Relaxed structures from a DFT study of a proton bound to O at the 180° domain wall on (010) in polar orthorhombic (Pca21) ZrO2

They can include metastable forms and reference structures, such as a clean host or a free molecule. Learned potentials proposed many of the starting structures, and made any amorphous part.

The defect with the wall at one place (HO112Zr56, charge +1), relaxed in r2SCAN+rVV10:
169
Lattice="5.0826 5.2714 0 -5.0826 5.2714 0 0.0007 0.0002 35.3542" pbc="T T T"
O -1.256 1.363 0.222
O -3.798 6.524 0.224
O 1.285 6.523 0.224
O -1.256 6.635 0.222
Zr 0.04 2.804 1.177
Zr -2.502 5.086 1.178
Zr 2.581 5.086 1.178
Zr 0.04 8.075 1.177
O -3.149 3.298 2.13
O 1.934 3.298 2.131
O -0.606 4.595 2.13
O -0.606 9.867 2.13
O -0.605 1.957 2.907
O -3.145 5.939 2.908
O 1.937 5.939 2.908
O -0.605 7.229 2.907
Zr 0.05 0.167 3.878
Zr 0.05 5.438 3.878
Zr -2.491 7.732 3.879
Zr 2.592 7.732 3.879
O -1.22 3.875 4.836
O -3.76 4.028 4.836
O 1.322 4.028 4.836
O -1.22 9.147 4.836
O 1.32 1.392 5.253
O -1.22 6.511 5.253
O 3.862 6.511 5.253
O 1.32 6.664 5.253
Zr 0.047 2.806 6.215
Zr -2.494 5.101 6.217
Zr 2.588 5.101 6.217
Zr 0.047 8.077 6.215
O -3.153 3.311 7.182
O 1.929 3.311 7.182
O -0.611 4.599 7.181
O -0.611 9.871 7.181
O -0.621 1.969 7.958
O -3.161 5.944 7.959
O 1.921 5.944 7.958
O -0.621 7.241 7.958
Zr 0.023 0.182 8.916
Zr 0.023 5.453 8.916
Zr -2.518 7.735 8.918
Zr 2.565 7.734 8.918
O 1.265 3.903 9.866
O -1.277 4.016 9.864
O 3.806 4.016 9.865
O 1.265 9.174 9.866
O 1.291 1.384 10.309
O -1.25 6.536 10.311
O 3.833 6.536 10.31
O 1.291 6.655 10.309
Zr -0.012 2.82 11.235
Zr -2.553 5.104 11.237
Zr 2.53 5.103 11.237
Zr -0.012 8.091 11.236
O -1.905 3.32 12.219
O 3.178 3.32 12.22
O 0.635 4.607 12.22
O 0.635 9.878 12.219
O 0.615 1.974 12.991
O -1.929 5.953 12.993
O 3.154 5.955 12.992
O 0.614 7.247 12.992
Zr -0.048 0.185 13.935
Zr -0.049 5.452 13.937
Zr -2.592 7.75 13.937
Zr 2.493 7.751 13.937
O 1.224 3.884 14.929
O -1.316 4.047 14.93
O 3.766 4.048 14.929
O 1.225 9.163 14.928
O -1.329 1.419 15.334
O -3.872 6.519 15.341
O 1.211 6.522 15.336
O -1.33 6.691 15.336
Zr -0.049 2.815 16.287
Zr -2.588 5.122 16.282
Zr 2.492 5.123 16.279
Zr -0.051 8.095 16.269
O -1.906 3.346 17.293
O 3.186 3.353 17.302
O 0.63 4.598 17.285
O 0.642 9.863 17.304
O 0.62 1.967 18.043
O -1.924 5.982 18.025
O 3.16 5.975 18.018
O 0.615 7.243 18.021
Zr -0.069 0.179 18.989
Zr -0.06 5.475 18.97
Zr -2.595 7.761 18.985
Zr 2.452 7.758 18.971
O 1.209 3.91 19.953
O -1.338 4.064 19.968
O 3.745 4.067 20.016
O 1.206 9.166 20.007
O 1.184 1.27 20.427
O -1.365 1.433 20.364
O 1.187 6.52 20.392
O -1.348 6.703 20.389
Zr -0.098 2.858 21.206
Zr -2.599 5.127 21.361
Zr 2.47 5.129 21.367
Zr -0.066 8.092 21.354
O 0.609 4.56 22.348
O -1.9 3.342 22.351
O 3.187 3.351 22.392
O -4.436 4.633 22.383
O 0.555 2.024 23.107
O -1.924 5.991 23.086
O 3.17 5.959 23.085
O 0.615 7.23 23.084
H 0.246 2.753 23.672
Zr -0.071 0.087 24.121
Zr -0.041 5.446 24.073
Zr -2.479 7.741 24.126
Zr 2.481 7.737 24.064
O 1.203 3.808 25.01
O -1.321 4.036 25.03
O 3.759 4.027 25.088
O 1.209 9.098 25.075
O -1.302 1.405 25.428
O -3.839 6.469 25.397
O 1.238 6.469 25.436
O -1.283 6.664 25.467
Zr -2.575 5.09 26.445
Zr -0.044 2.773 26.469
Zr 2.491 5.104 26.474
Zr -0.017 8.046 26.491
O -1.878 3.31 27.417
O 0.66 4.561 27.41
O -1.879 8.584 27.426
O 0.669 9.835 27.428
O 0.69 1.912 28.133
O -1.853 5.953 28.132
O 3.233 5.96 28.131
O 0.7 7.178 28.147
Zr -0.01 0.143 29.167
Zr -0.016 5.413 29.165
Zr -2.553 7.722 29.16
Zr 2.534 7.729 29.169
O 1.242 3.847 30.103
O -1.299 4.024 30.109
O 3.785 4.025 30.107
O 1.244 9.117 30.109
O -1.281 1.383 30.508
O -3.824 6.49 30.51
O 1.26 6.489 30.511
O -1.28 6.651 30.508
Zr -0.017 2.79 31.51
Zr -2.561 5.086 31.512
Zr 2.522 5.085 31.509
Zr -0.02 8.06 31.509
O -1.898 3.292 32.452
O 0.642 4.585 32.45
O -1.9 8.561 32.45
O 0.641 9.857 32.451
O 0.665 1.945 33.222
O -1.878 5.934 33.223
O 3.204 5.934 33.221
O 0.664 7.217 33.222
Zr 0.011 0.163 34.21
Zr 0.012 5.434 34.21
Zr -2.53 7.72 34.211
Zr 2.552 7.72 34.211
O -1.229 3.883 35.134
O -3.77 4.003 35.133
O 1.313 4.003 35.133
O -1.23 9.155 35.134

The defect with the wall at one place (HO112Zr56, charge +1), relaxed in r2SCAN+rVV10:
169
Lattice="5.0826 5.2714 0 -5.0826 5.2714 0 0.0007 0.0002 35.3542" pbc="T T T"
O -1.229 1.385 0.217
O -3.771 6.537 0.219
O 1.312 6.536 0.219
O -1.228 6.656 0.217
Zr 0.074 2.821 1.142
Zr -2.467 5.104 1.145
Zr 2.616 5.104 1.145
Zr 0.074 8.092 1.144
O -3.115 3.321 2.128
O 1.967 3.321 2.128
O -0.573 4.608 2.128
O -0.573 9.879 2.127
O -0.551 1.976 2.899
O -3.09 5.955 2.901
O 1.993 5.954 2.901
O -0.55 7.248 2.9
Zr 0.111 0.186 3.843
Zr 0.112 5.453 3.845
Zr -2.43 7.751 3.845
Zr 2.655 7.75 3.845
O -1.161 3.885 4.838
O 1.38 4.049 4.839
O -3.702 4.05 4.838
O -1.161 9.164 4.837
O -1.147 1.248 5.249
O -1.148 6.523 5.244
O -3.691 6.691 5.242
O 1.393 6.692 5.244
Zr 0.111 2.816 6.195
Zr -2.429 5.125 6.187
Zr 2.651 5.123 6.191
Zr 0.113 8.096 6.178
O 1.968 3.348 7.202
O -3.123 3.354 7.21
O -0.568 4.599 7.195
O -0.579 9.864 7.213
O -3.097 5.976 7.927
O 1.986 5.983 7.933
O -0.552 7.243 7.929
O -0.557 1.968 7.951
Zr 0.132 0.18 8.897
Zr 0.123 5.475 8.878
Zr -2.389 7.759 8.879
Zr 2.658 7.762 8.892
O -1.146 3.91 9.861
O -3.683 4.067 9.925
O 1.401 4.064 9.876
O -1.143 9.166 9.916
O -1.121 1.271 10.334
O -1.124 6.52 10.3
O -3.655 6.704 10.272
O 1.41 6.704 10.297
Zr 0.161 2.859 11.114
Zr -2.408 5.129 11.276
Zr 2.663 5.127 11.269
Zr 0.13 8.092 11.262
O 1.962 3.343 12.259
O -3.123 3.351 12.3
O -0.547 4.562 12.256
O -0.583 9.904 12.292
O -0.49 2.025 13.015
O -3.107 5.958 12.994
O 1.99 5.992 12.994
O -0.551 7.229 12.992
H -0.18 2.755 13.58
Zr -4.947 5.359 14.029
Zr 0.105 5.445 13.981
Zr -2.417 7.737 13.972
Zr 2.543 7.741 14.034
O -1.139 3.808 14.919
O 1.385 4.036 14.94
O -3.695 4.028 14.995
O -1.146 9.098 14.983
O -1.175 6.468 15.344
O 3.903 6.469 15.305
O -3.716 6.676 15.336
O 1.346 6.664 15.375
Zr 0.108 2.771 16.377
Zr -2.427 5.103 16.381
Zr 2.638 5.09 16.353
Zr 0.08 8.046 16.398
O -3.141 3.311 17.333
O 1.942 3.31 17.325
O -0.597 4.559 17.319
O -0.606 9.835 17.335
O -0.626 1.911 18.04
O -3.168 5.959 18.038
O 1.916 5.953 18.04
O -0.636 7.178 18.055
Zr 0.073 0.142 19.074
Zr 0.08 5.412 19.073
Zr -2.47 7.727 19.076
Zr 2.616 7.721 19.067
O -1.179 3.846 20.01
O -3.722 4.024 20.015
O 1.362 4.023 20.016
O -1.181 9.116 20.017
O -1.196 6.488 20.419
O 3.887 6.488 20.417
O -3.738 6.653 20.416
O 1.344 6.65 20.415
Zr 0.08 2.788 21.417
Zr -2.46 5.083 21.417
Zr 2.624 5.084 21.42
Zr 0.082 8.058 21.417
O -3.12 3.288 22.358
O 1.961 3.29 22.359
O -0.579 4.584 22.358
O -0.578 9.855 22.359
O -0.602 1.944 23.13
O -3.141 5.932 23.129
O 1.941 5.932 23.13
O -0.601 7.215 23.131
Zr 0.052 0.161 24.117
Zr 0.052 5.433 24.117
Zr -2.49 7.718 24.118
Zr 2.593 7.719 24.119
O 1.292 3.881 25.042
O -1.25 4.001 25.041
O 3.833 4.001 25.041
O 1.292 9.153 25.041
O -1.223 6.521 25.486
O 3.86 6.522 25.485
O -3.765 6.633 25.484
O 1.318 6.633 25.484
Zr 0.022 2.802 26.438
Zr -2.519 5.084 26.441
Zr 2.564 5.085 26.44
Zr 0.022 8.073 26.439
O -1.872 3.296 27.392
O -4.415 4.594 27.391
O 0.667 4.594 27.392
O -1.873 8.567 27.392
O 0.667 1.955 28.17
O -1.876 5.937 28.17
O 3.207 5.937 28.17
O 0.666 7.228 28.17
Zr 0.012 0.166 29.14
Zr 0.012 5.437 29.14
Zr -2.53 7.731 29.141
Zr 2.553 7.731 29.141
O 1.282 3.874 30.098
O -1.26 4.026 30.098
O 3.823 4.026 30.098
O 1.282 9.146 30.098
O -1.258 1.391 30.515
O -3.8 6.51 30.516
O 1.283 6.51 30.515
O -1.258 6.663 30.516
Zr 0.015 2.806 31.477
Zr -2.526 5.1 31.478
Zr 2.557 5.1 31.478
Zr 0.015 8.077 31.477
O -1.867 3.31 32.444
O -4.41 4.599 32.444
O 0.673 4.599 32.443
O -1.868 8.581 32.444
O 0.683 1.969 33.221
O -1.859 5.943 33.221
O 3.223 5.943 33.221
O 0.683 7.241 33.221
Zr 0.039 0.182 34.178
Zr 0.039 5.453 34.178
Zr -2.502 7.734 34.18
Zr 2.58 7.734 34.18
O -1.202 3.903 35.128
O -3.743 4.017 35.127
O 1.34 4.017 35.126
O -1.203 9.175 35.128

The defect with the wall at one place (HO112Zr56, charge +1), relaxed in r2SCAN+rVV10:
169
Lattice="5.0826 5.2714 0 -5.0826 5.2714 0 0.0007 0.0002 35.3542" pbc="T T T"
O -1.271 1.374 0.223
O -3.813 6.53 0.224
O 1.269 6.53 0.223
O -1.271 6.645 0.222
Zr 0.026 2.812 1.163
Zr -2.515 5.095 1.165
Zr 2.567 5.095 1.165
Zr 0.026 8.084 1.163
O -3.163 3.308 2.13
O 1.919 3.309 2.131
O -0.621 4.602 2.13
O -0.621 9.874 2.13
O -0.614 1.968 2.908
O -3.153 5.945 2.908
O 1.928 5.946 2.908
O -0.614 7.24 2.907
Zr 0.039 0.176 3.864
Zr 0.039 5.448 3.864
Zr -2.501 7.74 3.865
Zr 2.581 7.74 3.866
O -1.234 3.885 4.835
O -3.775 4.035 4.835
O 1.308 4.035 4.835
O -1.234 9.156 4.836
O 1.313 1.401 5.253
O -1.228 6.519 5.253
O 3.855 6.519 5.253
O 1.313 6.673 5.254
Zr 0.036 2.814 6.2
Zr -2.506 5.109 6.202
Zr 2.577 5.11 6.203
Zr 0.036 8.085 6.203
O -3.166 3.321 7.182
O 1.917 3.32 7.181
O -0.624 4.605 7.182
O -0.623 9.876 7.181
O -0.628 1.98 7.957
O -3.169 5.95 7.959
O 1.916 5.948 7.96
O -0.628 7.25 7.959
Zr 0.014 0.192 8.902
Zr 0.015 5.459 8.903
Zr -2.529 7.74 8.904
Zr 2.558 7.743 8.904
O 1.257 3.908 9.864
O -1.283 4.021 9.864
O 3.798 4.022 9.863
O 1.257 9.187 9.864
O 1.283 1.392 10.314
O -1.258 6.542 10.31
O 3.826 6.541 10.308
O 1.283 6.668 10.309
Zr -0.022 2.825 11.23
Zr -2.561 5.111 11.225
Zr 2.519 5.112 11.222
Zr -0.024 8.104 11.212
O -1.92 3.325 12.214
O 3.171 3.332 12.223
O 0.617 4.618 12.207
O 0.626 9.882 12.225
O 0.598 1.983 13.008
O -1.946 5.963 12.992
O 3.138 5.956 12.984
O 0.593 7.26 12.987
Zr -0.064 0.182 13.934
Zr -0.056 5.478 13.915
Zr -2.59 7.755 13.929
Zr 2.457 7.751 13.915
O 1.216 3.916 14.89
O -1.332 4.055 14.903
O 1.212 9.171 14.943
O 3.752 4.058 14.953
O -1.356 1.425 15.312
O 1.195 6.523 15.339
O -1.339 6.696 15.336
O 1.193 1.274 15.373
Zr -0.09 2.858 16.144
Zr -2.592 5.123 16.301
Zr 2.478 5.126 16.307
Zr -0.059 8.092 16.293
O -1.897 3.34 17.289
O 3.189 3.347 17.33
O -4.434 4.633 17.321
O 0.613 4.559 17.286
O 0.555 2.022 18.047
O -1.924 5.987 18.028
O 3.169 5.955 18.029
O 0.615 7.23 18.026
H 0.247 2.751 18.613
Zr -0.04 5.445 19.012
Zr 2.482 7.735 19.004
Zr -0.07 0.085 19.061
Zr -2.477 7.739 19.066
O 1.204 3.806 19.95
O -1.32 4.035 19.971
O 3.76 4.027 20.028
O 1.21 9.097 20.015
O -3.838 6.467 20.336
O -1.301 1.404 20.368
O 1.239 6.466 20.376
O -1.281 6.664 20.406
Zr -0.043 2.771 21.409
Zr -2.574 5.09 21.386
Zr 2.492 5.103 21.414
Zr -0.016 8.045 21.431
O -1.874 3.312 22.36
O 0.665 4.557 22.353
O -1.874 8.585 22.369
O 0.674 9.832 22.371
O 0.692 1.909 23.07
O -1.85 5.956 23.069
O 3.234 5.962 23.069
O 0.702 7.175 23.084
Zr -0.014 0.141 24.106
Zr -0.021 5.41 24.105
Zr -2.557 7.724 24.099
Zr 2.529 7.731 24.108
O 1.236 3.841 25.051
O -1.305 4.03 25.057
O 3.778 4.031 25.055
O 1.238 9.111 25.057
O -1.286 1.391 25.444
O -3.829 6.482 25.446
O 1.255 6.482 25.447
O -1.285 6.659 25.443
Zr -0.019 2.785 26.455
Zr -2.563 5.091 26.458
Zr 2.52 5.09 26.454
Zr -0.022 8.055 26.454
O -1.872 3.31 27.419
O 0.668 4.567 27.418
O -1.874 8.58 27.418
O 0.667 9.839 27.419
O 0.683 1.924 28.142
O -1.859 5.956 28.143
O 3.223 5.956 28.141
O 0.682 7.196 28.143
Zr -0.013 0.153 29.153
Zr -0.013 5.424 29.153
Zr -2.555 7.731 29.154
Zr 2.528 7.731 29.154
O 1.246 3.857 30.107
O -1.296 4.03 30.107
O 3.786 4.03 30.107
O 1.246 9.129 30.107
O -1.288 1.389 30.511
O -3.83 6.499 30.512
O 1.253 6.499 30.512
O -1.287 6.66 30.512
Zr -0.022 2.798 31.496
Zr -2.563 5.093 31.497
Zr 2.52 5.093 31.497
Zr -0.022 8.07 31.496
O 0.636 4.593 32.45
O -1.904 3.301 32.451
O 3.178 3.301 32.45
O 0.636 9.865 32.45
O 0.65 1.957 33.223
O -1.892 5.94 33.224
O 3.191 5.94 33.223
O 0.65 7.228 33.223
Zr -0.001 0.172 34.196
Zr -0.001 5.444 34.196
Zr -2.543 7.728 34.198
Zr 2.54 7.728 34.198
O -1.245 3.894 35.134
O -3.786 4.01 35.132
O 1.297 4.01 35.133
O -1.245 9.166 35.134

The defect with the wall at one place (HO112Zr56, charge +1), relaxed in r2SCAN+rVV10:
169
Lattice="5.0826 5.2714 0 -5.0826 5.2714 0 0.0007 0.0002 35.3542" pbc="T T T"
O -1.275 1.374 0.221
O -3.818 6.531 0.223
O 1.265 6.531 0.223
O -1.275 6.645 0.221
Zr 0.021 2.812 1.163
Zr -2.52 5.096 1.165
Zr 2.562 5.096 1.165
Zr 0.021 8.083 1.163
O -3.172 3.311 2.132
O 1.91 3.311 2.132
O -0.629 4.601 2.132
O -0.629 9.872 2.132
O -0.621 1.968 2.905
O -3.161 5.947 2.906
O 1.921 5.947 2.906
O -0.622 7.239 2.905
Zr 0.035 0.176 3.864
Zr 0.035 5.447 3.864
Zr -2.505 7.742 3.865
Zr 2.577 7.742 3.865
O -1.239 3.881 4.843
O -3.78 4.041 4.842
O 1.303 4.041 4.842
O -1.239 9.152 4.842
O 1.308 1.41 5.249
O -1.233 6.513 5.249
O 3.85 6.513 5.25
O 1.307 6.682 5.249
Zr 0.027 2.811 6.205
Zr -2.516 5.116 6.207
Zr 2.567 5.116 6.208
Zr 0.026 8.082 6.206
O -3.205 3.341 7.208
O 1.878 3.34 7.207
O -0.664 4.589 7.208
O 4.421 4.59 7.207
O -0.657 1.963 7.94
O -3.198 5.972 7.94
O 1.885 5.971 7.939
O -0.658 7.233 7.939
Zr 0.024 0.184 8.904
Zr 0.023 5.453 8.905
Zr -2.519 7.753 8.906
Zr 2.567 7.755 8.906
O -1.252 3.888 9.901
O 1.29 4.05 9.895
O -3.791 4.054 9.898
O -1.25 9.162 9.896
O 1.305 1.416 10.306
O -1.237 6.525 10.305
O 3.847 6.523 10.307
O 1.304 6.692 10.3
Zr 2.562 5.119 11.244
Zr 0.023 8.096 11.24
Zr 0.024 2.82 11.256
Zr -2.518 5.124 11.252
O -3.19 3.341 12.244
O 1.908 3.329 12.238
O -0.637 4.616 12.237
O 4.436 4.614 12.249
O -0.637 1.991 13.026
O -3.179 5.959 13.027
O 1.889 5.969 12.998
O -0.638 7.27 13.013
Zr 0.003 5.488 13.941
Zr 2.524 7.738 13.946
Zr 0.007 0.184 13.957
Zr -2.528 7.752 13.955
O 1.247 3.935 14.887
O -1.303 4.034 14.897
O 3.788 4.024 14.946
O 1.248 9.191 14.941
O 1.276 1.417 15.396
O -1.263 6.547 15.37
O 3.808 6.541 15.355
O 1.274 6.665 15.37
Zr -0.065 2.865 16.147
Zr -2.562 5.114 16.306
Zr 2.512 5.109 16.311
Zr -0.026 8.099 16.296
O -1.906 3.318 17.273
O 3.186 3.328 17.314
O 0.606 4.571 17.272
O -4.444 4.652 17.302
O 0.546 2.03 18.062
O 3.149 5.935 18.057
O -1.935 5.969 18.054
O 0.598 7.244 18.052
H 0.239 2.755 18.633
Zr -0.03 5.447 19.017
Zr 2.49 7.728 19.01
Zr -0.061 0.086 19.065
Zr -2.469 7.732 19.067
O 1.217 3.811 19.949
O -1.307 4.024 19.966
O 3.773 4.018 20.025
O 1.223 9.103 20.012
O -3.828 6.472 20.342
O -1.289 1.396 20.375
O 1.25 6.472 20.386
O -1.272 6.656 20.414
Zr -0.032 2.771 21.411
Zr -2.563 5.087 21.385
Zr 2.503 5.099 21.413
Zr -0.006 8.045 21.431
O -1.869 3.308 22.357
O 0.67 4.558 22.352
O -1.869 8.582 22.368
O 0.679 9.833 22.369
O 0.693 1.91 23.074
O -1.85 5.951 23.073
O 3.236 5.958 23.072
O 0.702 7.177 23.089
Zr -0.009 0.139 24.107
Zr -0.015 5.409 24.105
Zr -2.552 7.721 24.101
Zr 2.534 7.728 24.109
O 1.241 3.84 25.051
O -1.3 4.027 25.056
O 3.784 4.028 25.055
O 1.243 9.111 25.057
O -1.28 1.388 25.445
O -3.823 6.481 25.447
O 1.26 6.481 25.448
O -1.28 6.657 25.445
Zr -0.015 2.784 26.455
Zr -2.559 5.089 26.458
Zr 2.525 5.088 26.455
Zr -0.017 8.054 26.454
O -1.869 3.308 27.418
O 0.671 4.566 27.418
O -1.871 8.578 27.417
O 0.67 9.837 27.419
O 0.685 1.923 28.143
O -1.858 5.954 28.143
O 3.224 5.954 28.142
O 0.683 7.195 28.144
Zr -0.012 0.152 29.153
Zr -0.012 5.423 29.153
Zr -2.554 7.73 29.154
Zr 2.529 7.73 29.154
O 1.246 3.856 30.107
O -1.296 4.029 30.106
O 3.786 4.029 30.106
O 1.246 9.128 30.107
O -1.287 1.388 30.511
O -3.829 6.498 30.512
O 1.254 6.498 30.512
O -1.287 6.659 30.512
Zr -0.023 2.798 31.495
Zr -2.563 5.092 31.497
Zr 2.519 5.092 31.497
Zr -0.022 8.069 31.495
O 0.634 4.593 32.45
O 0.634 9.864 32.45
O -1.906 3.3 32.45
O 3.177 3.3 32.45
O 0.648 1.956 33.223
O -1.895 5.94 33.223
O 3.188 5.94 33.223
O 0.648 7.228 33.223
Zr -0.005 0.172 34.196
Zr -0.005 5.443 34.196
Zr -2.546 7.728 34.197
Zr 2.536 7.728 34.197
O -1.249 3.894 35.134
O -3.789 4.01 35.132
O 1.293 4.01 35.133
O -1.249 9.165 35.134

The defect with the wall at one place (HO112Zr56, charge +1), relaxed in r2SCAN+rVV10:
169
Lattice="5.0826 5.2714 0 -5.0826 5.2714 0 0.0007 0.0002 35.3542" pbc="T T T"
O -1.22 1.374 0.215
O -3.762 6.53 0.217
O 1.321 6.53 0.217
O -1.22 6.645 0.215
Zr 0.079 2.812 1.156
Zr -2.463 5.096 1.158
Zr 2.62 5.096 1.158
Zr 0.079 8.083 1.156
O -3.112 3.31 2.126
O 1.971 3.31 2.126
O -0.569 4.601 2.126
O -0.569 9.872 2.126
O -0.557 1.966 2.899
O -3.097 5.947 2.899
O 1.985 5.948 2.899
O -0.557 7.238 2.899
Zr 0.103 0.174 3.857
Zr 0.103 5.446 3.857
Zr -2.437 7.742 3.858
Zr 2.645 7.742 3.858
O -1.168 3.879 4.837
O -3.709 4.041 4.837
O 1.374 4.041 4.837
O -1.168 9.15 4.837
O -1.162 1.24 5.243
O -1.162 6.511 5.243
O -3.704 6.681 5.242
O 1.379 6.681 5.243
Zr 0.1 2.81 6.199
Zr -2.442 5.115 6.201
Zr 2.641 5.115 6.201
Zr 0.1 8.081 6.201
O -3.132 3.341 7.205
O 1.95 3.341 7.204
O -0.59 4.586 7.205
O -0.59 9.858 7.204
O -0.58 1.957 7.931
O -3.119 5.973 7.932
O 1.964 5.971 7.932
O -0.579 7.23 7.932
Zr 0.109 0.182 8.898
Zr 0.11 5.449 8.899
Zr -2.432 7.755 8.9
Zr 2.654 7.754 8.899
O -1.162 3.878 9.899
O -3.703 4.056 9.899
O 1.379 4.055 9.9
O -1.162 9.157 9.898
O -1.146 1.243 10.3
O -1.147 6.518 10.295
O -3.69 6.695 10.293
O 1.394 6.696 10.295
Zr -2.429 5.125 11.246
Zr 2.65 5.124 11.249
Zr 0.113 8.095 11.236
Zr 0.111 2.815 11.254
O 1.967 3.347 12.258
O -3.126 3.353 12.267
O -0.57 4.6 12.251
O -0.582 9.864 12.269
O -0.565 1.969 13.008
O -3.106 5.976 12.985
O 1.977 5.983 12.991
O -0.561 7.245 12.988
Zr 0.11 5.478 13.938
Zr -2.401 7.757 13.938
Zr 0.119 0.181 13.956
Zr 2.645 7.759 13.952
O -1.16 3.916 14.913
O 1.388 4.06 14.925
O -3.696 4.061 14.974
O -1.155 9.172 14.968
O -3.67 6.696 15.334
O -1.137 1.279 15.394
O -1.138 6.528 15.364
O 1.395 6.696 15.359
Zr 0.149 2.862 16.167
Zr -2.42 5.123 16.329
Zr 2.65 5.124 16.326
Zr 0.118 8.098 16.317
O -3.101 3.329 17.325
O 1.986 3.322 17.285
O -0.53 4.581 17.289
O -0.563 9.93 17.323
O -0.483 2.057 18.098
O -3.103 5.937 18.075
O 1.987 5.964 18.075
O -0.551 7.258 18.074
H -0.118 2.778 18.64
Zr 0.049 5.462 19.04
Zr -2.465 7.721 19.029
Zr 0.085 0.094 19.095
Zr 2.511 7.731 19.085
O 1.256 3.854 19.936
O -1.265 3.992 19.946
O 3.82 3.994 20.003
O 1.265 9.14 20.012
O -1.228 6.517 20.418
O 3.855 6.524 20.37
O -3.767 6.627 20.417
O 1.298 6.625 20.444
Zr 0.017 2.787 21.411
Zr -2.513 5.089 21.396
Zr 2.553 5.084 21.383
Zr -0.011 8.055 21.43
O -1.874 3.288 22.324
O -4.414 4.585 22.341
O 0.665 4.583 22.323
O -1.888 8.562 22.344
O 0.675 1.938 23.109
O -1.862 5.937 23.1
O 3.219 5.941 23.08
O 0.668 7.21 23.12
Zr 0.009 0.147 24.102
Zr 0.012 5.416 24.104
Zr -2.533 7.721 24.112
Zr 2.551 7.724 24.099
O 1.268 3.851 25.045
O -1.273 4.02 25.041
O 3.809 4.022 25.044
O 1.271 9.122 25.046
O -1.257 1.385 25.442
O 1.289 6.487 25.449
O -3.797 6.488 25.452
O -1.253 6.651 25.451
Zr 0.011 2.785 26.448
Zr -2.528 5.088 26.45
Zr 0.015 8.057 26.448
Zr 2.555 5.09 26.451
O -1.842 3.308 27.409
O -4.384 4.568 27.411
O 0.698 4.568 27.409
O -1.842 8.579 27.409
O 0.713 1.928 28.14
O -1.83 5.952 28.141
O 3.255 5.954 28.139
O 0.714 7.198 28.139
Zr 0.025 0.154 29.147
Zr 0.024 5.425 29.147
Zr -2.517 7.73 29.148
Zr 2.565 7.73 29.149
O 1.285 3.858 30.1
O -1.256 4.028 30.1
O 3.826 4.029 30.099
O 1.286 9.129 30.1
O -1.248 1.389 30.506
O -3.789 6.499 30.506
O 1.294 6.499 30.506
O -1.247 6.66 30.506
Zr 0.021 2.798 31.49
Zr -2.52 5.094 31.491
Zr 2.562 5.093 31.491
Zr 0.02 8.069 31.49
O -1.86 3.301 32.444
O -4.402 4.593 32.444
O 0.68 4.593 32.443
O -1.86 8.573 32.444
O 0.697 1.957 33.217
O -1.845 5.94 33.217
O 3.237 5.94 33.217
O 0.697 7.229 33.217
Zr 0.048 0.173 34.19
Zr 0.048 5.444 34.19
Zr -2.493 7.728 34.192
Zr 2.589 7.728 34.192
O -1.194 3.894 35.127
O -3.734 4.01 35.126
O 1.348 4.01 35.126
O -1.194 9.165 35.127
